Relaxed structures from a DFT study of these cases:
- tetrakis(tert-butoxo)hafnium adsorbed on bare Pt(111)
- the reaction Hf(OtBu)4 → C16H35HfO4* + H* (by C-H scission; Hf(OtBu)4 = tetrakis(tert-butoxo)hafnium) on bare Pt(111)
- the reaction Hf(OtBu)4 → Hf(OtBu)3* + OtBu* (Hf(OtBu)4 = tetrakis(tert-butoxo)hafnium) on bare Pt(111)

They can include metastable forms and reference structures, such as a clean host or a free molecule. Learned potentials proposed many of the starting structures, and made any amorphous part.

A slab (C16H36HfO4Pt100), relaxed in r2SCAN+rVV10 with the first 50 atoms held:
157
Lattice="13.878 0 0 -6.939 12.0187 0 0 0 30" pbc="T T F"
Pt 0 1.602 6
Pt 2.776 1.602 6
Pt 5.551 1.602 6
Pt 8.327 1.602 6
Pt 11.102 1.602 6
Pt -1.388 4.006 6
Pt 1.388 4.006 6
Pt 4.163 4.006 6
Pt 6.939 4.006 6
Pt 9.715 4.006 6
Pt -2.776 6.41 6
Pt 0 6.41 6
Pt 2.776 6.41 6
Pt 5.551 6.41 6
Pt 8.327 6.41 6
Pt -4.163 8.814 6
Pt -1.388 8.814 6
Pt 1.388 8.814 6
Pt 4.163 8.814 6
Pt 6.939 8.814 6
Pt -5.551 11.217 6
Pt -2.776 11.217 6
Pt 0 11.217 6
Pt 2.776 11.217 6
Pt 5.551 11.217 6
Pt 1.388 0.801 8.266
Pt 4.163 0.801 8.266
Pt 6.939 0.801 8.266
Pt 9.715 0.801 8.266
Pt 12.49 0.801 8.266
Pt 0 3.205 8.266
Pt 2.776 3.205 8.266
Pt 5.551 3.205 8.266
Pt 8.327 3.205 8.266
Pt 11.102 3.205 8.266
Pt -1.388 5.609 8.266
Pt 1.388 5.609 8.266
Pt 4.163 5.609 8.266
Pt 6.939 5.609 8.266
Pt 9.715 5.609 8.266
Pt -2.776 8.012 8.266
Pt 0 8.012 8.266
Pt 2.776 8.012 8.266
Pt 5.551 8.012 8.266
Pt 8.327 8.012 8.266
Pt -4.163 10.416 8.266
Pt -1.388 10.416 8.266
Pt 1.388 10.416 8.266
Pt 4.163 10.416 8.266
Pt 6.939 10.416 8.266
Pt -0.001 -0.001 10.51
Pt 8.333 0 10.499
Pt 11.108 0.006 10.5
Pt -1.38 2.416 10.504
Pt 1.387 2.403 10.501
Pt 4.159 2.4 10.505
Pt 6.937 2.402 10.501
Pt 2.771 4.804 10.5
Pt 5.556 4.811 10.5
Pt -4.148 7.209 10.505
Pt 1.357 7.192 10.546
Pt 4.157 7.211 10.5
Pt 6.95 7.21 10.5
Pt -5.551 9.613 10.51
Pt -2.776 9.613 10.501
Pt -0.004 9.609 10.5
Pt 2.774 9.607 10.498
Pt 5.552 9.613 10.503
Pt -4.17 12.013 10.51
Pt -1.392 12.015 10.505
Pt 9.724 2.431 10.551
Pt -0.009 4.821 10.551
Pt 8.357 4.799 10.552
Pt 11.1 4.804 10.563
Pt -1.38 7.193 10.552
Pt 0.006 1.592 12.792
Pt 2.775 1.586 12.796
Pt 5.535 1.589 12.788
Pt 8.318 1.57 12.76
Pt 11.133 1.573 12.779
Pt -1.374 3.973 12.847
Pt 1.398 3.977 12.782
Pt 4.158 3.991 12.782
Pt 6.91 4.008 12.761
Pt -2.796 6.43 12.847
Pt 2.81 6.404 12.76
Pt 5.565 6.42 12.784
Pt 8.319 6.443 12.783
Pt -4.167 8.817 12.793
Pt -1.406 8.831 12.778
Pt 1.403 8.842 12.759
Pt 4.181 8.82 12.789
Pt 6.94 8.824 12.798
Pt -5.55 11.214 12.803
Pt -2.785 11.22 12.796
Pt -0.012 11.215 12.781
Pt 2.794 11.217 12.783
Pt 5.565 11.205 12.797
Pt 9.716 4 12.958
Pt -0.005 6.405 12.951
H 8.347 1.798 14.892
H 7.139 3.833 14.892
H 2.587 6.581 14.88
H 1.387 8.618 14.888
O 9.942 4.132 15.069
O -0.218 6.283 15.065
H 12.53 1.46 15.329
Hf -2.077 5.209 15.322
H -2.811 8.963 15.329
H 0.889 2.843 15.363
H 8.837 7.573 15.369
H 9.894 1.602 15.743
H -0.167 8.813 15.729
C 8.905 2.05 15.817
C 7.619 4.192 15.824
H 2.042 5.137 15.763
H 7.684 5.277 15.772
C 2.108 6.222 15.813
C 0.822 8.365 15.809
C 8.987 3.556 16.002
C 0.74 6.859 15.994
C 12.597 1.441 16.423
O -1.281 3.841 16.411
O -2.87 6.578 16.411
C -2.87 8.979 16.423
C 0.852 2.739 16.453
C 8.876 7.68 16.459
H 8.353 1.59 16.64
H 6.952 3.903 16.639
H 2.777 6.512 16.626
H 1.368 8.826 16.635
H 13.162 0.552 16.713
H 1.369 1.816 16.724
H 8.36 8.604 16.729
H -3.433 9.867 16.719
H 11.591 1.356 16.835
H -1.861 9.062 16.828
C -0.596 2.705 16.929
H 1.388 3.575 16.904
H 8.341 6.845 16.914
C -3.553 7.714 16.932
C 9.5 3.858 17.412
C 0.231 6.558 17.406
H 10.481 3.412 17.565
H 9.58 4.932 17.568
H 0.149 5.484 17.561
H -0.748 7.007 17.563
H 8.805 3.446 18.145
H 0.93 6.968 18.136
C -0.65 2.759 18.455
C -3.494 7.662 18.458
H 12.196 2.733 18.807
H -0.182 3.672 18.826
H 9.921 6.747 18.831
H -2.46 7.692 18.806
H -0.12 1.904 18.882
H -4.025 8.515 18.885

A slab (C16H36HfO4Pt100), relaxed in r2SCAN+rVV10 with the first 50 atoms held:
157
Lattice="13.878 0 0 -6.939 12.0187 0 0 0 30" pbc="T T F"
Pt 0 1.602 6
Pt 2.776 1.602 6
Pt 5.551 1.602 6
Pt 8.327 1.602 6
Pt 11.102 1.602 6
Pt -1.388 4.006 6
Pt 1.388 4.006 6
Pt 4.163 4.006 6
Pt 6.939 4.006 6
Pt 9.715 4.006 6
Pt -2.776 6.41 6
Pt 0 6.41 6
Pt 2.776 6.41 6
Pt 5.551 6.41 6
Pt 8.327 6.41 6
Pt -4.163 8.814 6
Pt -1.388 8.814 6
Pt 1.388 8.814 6
Pt 4.163 8.814 6
Pt 6.939 8.814 6
Pt -5.551 11.217 6
Pt -2.776 11.217 6
Pt 0 11.217 6
Pt 2.776 11.217 6
Pt 5.551 11.217 6
Pt 1.388 0.801 8.266
Pt 4.163 0.801 8.266
Pt 6.939 0.801 8.266
Pt 9.715 0.801 8.266
Pt 12.49 0.801 8.266
Pt 0 3.205 8.266
Pt 2.776 3.205 8.266
Pt 5.551 3.205 8.266
Pt 8.327 3.205 8.266
Pt 11.102 3.205 8.266
Pt -1.388 5.609 8.266
Pt 1.388 5.609 8.266
Pt 4.163 5.609 8.266
Pt 6.939 5.609 8.266
Pt 9.715 5.609 8.266
Pt -2.776 8.012 8.266
Pt 0 8.012 8.266
Pt 2.776 8.012 8.266
Pt 5.551 8.012 8.266
Pt 8.327 8.012 8.266
Pt -4.163 10.416 8.266
Pt -1.388 10.416 8.266
Pt 1.388 10.416 8.266
Pt 4.163 10.416 8.266
Pt 6.939 10.416 8.266
Pt 8.311 0.004 10.505
Pt 11.096 0.009 10.487
Pt -1.376 2.4 10.544
Pt 1.368 2.399 10.538
Pt 4.155 2.405 10.492
Pt 6.941 2.408 10.499
Pt 9.719 2.421 10.535
Pt -0.018 4.818 10.496
Pt 2.773 4.813 10.492
Pt 5.573 4.811 10.499
Pt 11.094 4.802 10.546
Pt -4.161 7.232 10.503
Pt -1.392 7.229 10.51
Pt 1.387 7.213 10.505
Pt 4.171 7.207 10.5
Pt 6.951 7.217 10.497
Pt -2.773 9.623 10.53
Pt -0.001 9.62 10.525
Pt 2.773 9.616 10.502
Pt 5.547 9.619 10.491
Pt -5.557 9.651 10.546
Pt -1.399 12.014 10.524
Pt 0.014 0.013 10.554
Pt 8.37 4.799 10.559
Pt -4.172 12.002 10.555
Pt 5.515 11.2 12.747
Pt 2.816 1.636 12.756
Pt 5.567 1.635 12.777
Pt 8.324 1.599 12.783
Pt 11.083 1.574 12.807
Pt -1.364 4.037 12.833
Pt 4.166 4.04 12.776
Pt 6.927 4.023 12.772
Pt 1.403 4.055 12.76
Pt -2.764 6.43 12.783
Pt 0.005 6.422 12.789
Pt 2.787 6.427 12.787
Pt 5.55 6.426 12.791
Pt 8.319 6.444 12.772
Pt -4.189 8.828 12.792
Pt -1.386 8.783 12.84
Pt 1.408 8.806 12.79
Pt 4.163 8.807 12.784
Pt 6.924 8.824 12.782
Pt 0.039 11.239 12.834
Pt 2.771 11.214 12.778
Pt -2.81 11.252 12.846
Pt -0.009 1.622 12.885
Pt 9.74 4.004 12.967
Pt -5.578 11.246 13.001
H -1.405 10.423 13.695
H 2.465 1.904 14.838
H 7.287 4.258 14.935
O -0.171 1.523 14.97
H 8.698 6.207 14.97
C -5.93 11.38 15.035
O 10.043 3.768 15.076
H 0.625 5.614 15.146
H 3.713 10.946 15.107
H 7.045 10.781 15.189
Hf 11.873 2.628 15.286
H 8.721 0.527 15.468
H -5.086 10.87 15.508
C 0.817 0.737 15.683
C 2.118 1.513 15.814
H 7.716 2.766 15.803
C 7.733 3.853 15.863
H 1.443 4.256 15.925
C 9.182 5.891 15.912
H 10.204 6.266 15.906
C 9.149 4.378 16.047
H -1.453 6.525 15.999
C 0.914 5.19 16.115
H 2.908 0.871 16.209
C 3.869 10.878 16.191
O 11.069 1.245 16.342
O -1.119 3.941 16.368
H 4.93 10.694 16.366
C 8.85 0.344 16.541
H 1.993 2.373 16.472
H 1.598 5.892 16.598
H 3.304 10.018 16.558
H 7.092 4.182 16.684
H 8.627 6.361 16.727
H 1.341 11.468 16.803
C 10.329 0.143 16.859
C -0.33 4.962 16.965
C -1.138 6.255 17.01
C 0.269 0.512 17.094
H 8.436 1.186 17.096
H 6.294 11.946 17.065
C 9.651 3.981 17.439
H -0.525 7.068 17.403
H 0.051 1.472 17.566
H 9.621 2.901 17.565
H 10.675 4.318 17.591
H -2.02 6.154 17.645
H -5.926 12.006 17.697
H 9.013 4.442 18.195
H 0.664 3.604 18.325
C 10.548 0.085 18.37
C 0.046 4.502 18.371
H 4.662 11.943 18.602
H 10.231 1.02 18.835
H 3.03 11.287 18.806
H -0.854 4.275 18.947
H 0.608 5.279 18.893

A slab (C16H36HfO4Pt100), relaxed in r2SCAN+rVV10 with the first 50 atoms held:
157
Lattice="13.878 0 0 -6.939 12.0187 0 0 0 30" pbc="T T F"
Pt 0 1.602 6
Pt 2.776 1.602 6
Pt 5.551 1.602 6
Pt 8.327 1.602 6
Pt 11.102 1.602 6
Pt -1.388 4.006 6
Pt 1.388 4.006 6
Pt 4.163 4.006 6
Pt 6.939 4.006 6
Pt 9.715 4.006 6
Pt -2.776 6.41 6
Pt 0 6.41 6
Pt 2.776 6.41 6
Pt 5.551 6.41 6
Pt 8.327 6.41 6
Pt -4.163 8.814 6
Pt -1.388 8.814 6
Pt 1.388 8.814 6
Pt 4.163 8.814 6
Pt 6.939 8.814 6
Pt -5.551 11.217 6
Pt -2.776 11.217 6
Pt 0 11.217 6
Pt 2.776 11.217 6
Pt 5.551 11.217 6
Pt 1.388 0.801 8.266
Pt 4.163 0.801 8.266
Pt 6.939 0.801 8.266
Pt 9.715 0.801 8.266
Pt 12.49 0.801 8.266
Pt 0 3.205 8.266
Pt 2.776 3.205 8.266
Pt 5.551 3.205 8.266
Pt 8.327 3.205 8.266
Pt 11.102 3.205 8.266
Pt -1.388 5.609 8.266
Pt 1.388 5.609 8.266
Pt 4.163 5.609 8.266
Pt 6.939 5.609 8.266
Pt 9.715 5.609 8.266
Pt -2.776 8.012 8.266
Pt 0 8.012 8.266
Pt 2.776 8.012 8.266
Pt 5.551 8.012 8.266
Pt 8.327 8.012 8.266
Pt -4.163 10.416 8.266
Pt -1.388 10.416 8.266
Pt 1.388 10.416 8.266
Pt 4.163 10.416 8.266
Pt 6.939 10.416 8.266
Pt -0.001 0.005 10.504
Pt 2.781 0.005 10.504
Pt -1.38 2.396 10.504
Pt 1.392 2.403 10.515
Pt 4.164 2.398 10.507
Pt 6.936 2.409 10.51
Pt 9.723 2.408 10.512
Pt 0.009 4.806 10.5
Pt 2.776 4.804 10.503
Pt 5.558 4.802 10.515
Pt 8.333 4.801 10.533
Pt 11.102 4.799 10.516
Pt -1.386 7.201 10.505
Pt 4.176 7.198 10.51
Pt 6.945 7.206 10.513
Pt 9.714 7.207 10.51
Pt -5.55 9.619 10.509
Pt -2.777 9.618 10.504
Pt 0.009 9.615 10.512
Pt 2.777 9.613 10.513
Pt 5.559 9.616 10.506
Pt 1.391 12.016 10.514
Pt 1.395 7.226 10.552
Pt -1.37 12.012 10.553
Pt 4.15 12.007 10.553
Pt 0.027 1.604 12.811
Pt 2.771 1.607 12.812
Pt 8.328 1.625 12.757
Pt 11.156 1.647 12.804
Pt 5.522 1.655 12.815
Pt -1.364 3.999 12.79
Pt 1.397 3.987 12.807
Pt 4.169 4.002 12.793
Pt 6.942 4.004 12.846
Pt 9.74 4.005 12.848
Pt -0.014 6.344 12.805
Pt 2.814 6.346 12.804
Pt -2.772 6.406 12.796
Pt 5.571 6.4 12.816
Pt 8.336 6.422 12.828
Pt 1.399 8.657 12.779
Pt -4.165 8.802 12.793
Pt -1.41 8.792 12.753
Pt 4.203 8.791 12.76
Pt 6.954 8.803 12.799
Pt -5.544 11.225 12.793
Pt -2.838 11.225 12.806
Pt 5.626 11.221 12.807
Pt -0.129 11.282 12.78
Pt 2.91 11.285 12.784
O 1.38 10.399 14.062
H 4.029 4.31 15.177
Hf 8.127 5.058 15.239
H -4.306 8.986 15.157
H 11.577 2.225 15.264
H -1.812 4.691 15.325
H 7.086 8.721 15.259
H 8.772 0.482 15.534
H -0.712 9.788 15.538
C 1.359 10.393 15.534
H 7.039 0.122 15.622
H 5.355 2.235 15.563
H 0.44 8.438 15.603
H 2.919 8.901 15.586
H 3.509 10.575 15.637
O 9.55 3.84 15.742
C 0.242 9.454 15.956
C 2.722 9.9 15.987
C 1.088 11.823 15.963
O 6.517 4.521 16.109
O 8.6 6.705 16.087
C 4.139 4.609 16.231
C -4.238 8.84 16.248
C 11.273 2.286 16.318
H 4.187 5.7 16.263
C 7.143 8.58 16.35
C -2.193 4.759 16.352
H 10.548 1.494 16.513
H -2.66 5.739 16.476
H -3.278 8.363 16.462
C 5.41 2.481 16.63
C 10.668 3.653 16.606
H 6.325 7.919 16.647
C 8.487 7.965 16.723
H -4.265 9.825 16.719
C 5.408 3.994 16.809
H 3.253 4.269 16.771
H 7.006 9.555 16.823
H 12.158 2.115 16.935
H 6.331 2.058 17.036
H -1.346 4.678 17.036
H 0.16 9.44 17.045
H 4.556 2.023 17.134
H 2.757 9.853 17.077
H 1.128 11.902 17.052
C 10.144 3.715 18.041
H 9.378 2.951 18.19
H 9.704 4.696 18.237
C 8.575 7.735 18.231
C 5.565 4.372 18.281
H 5.58 5.458 18.388
H 9.537 7.288 18.486
H 7.779 7.059 18.552
H 6.502 3.97 18.672
H 10.951 3.545 18.756
H 8.474 8.677 18.773
H 4.739 3.974 18.873
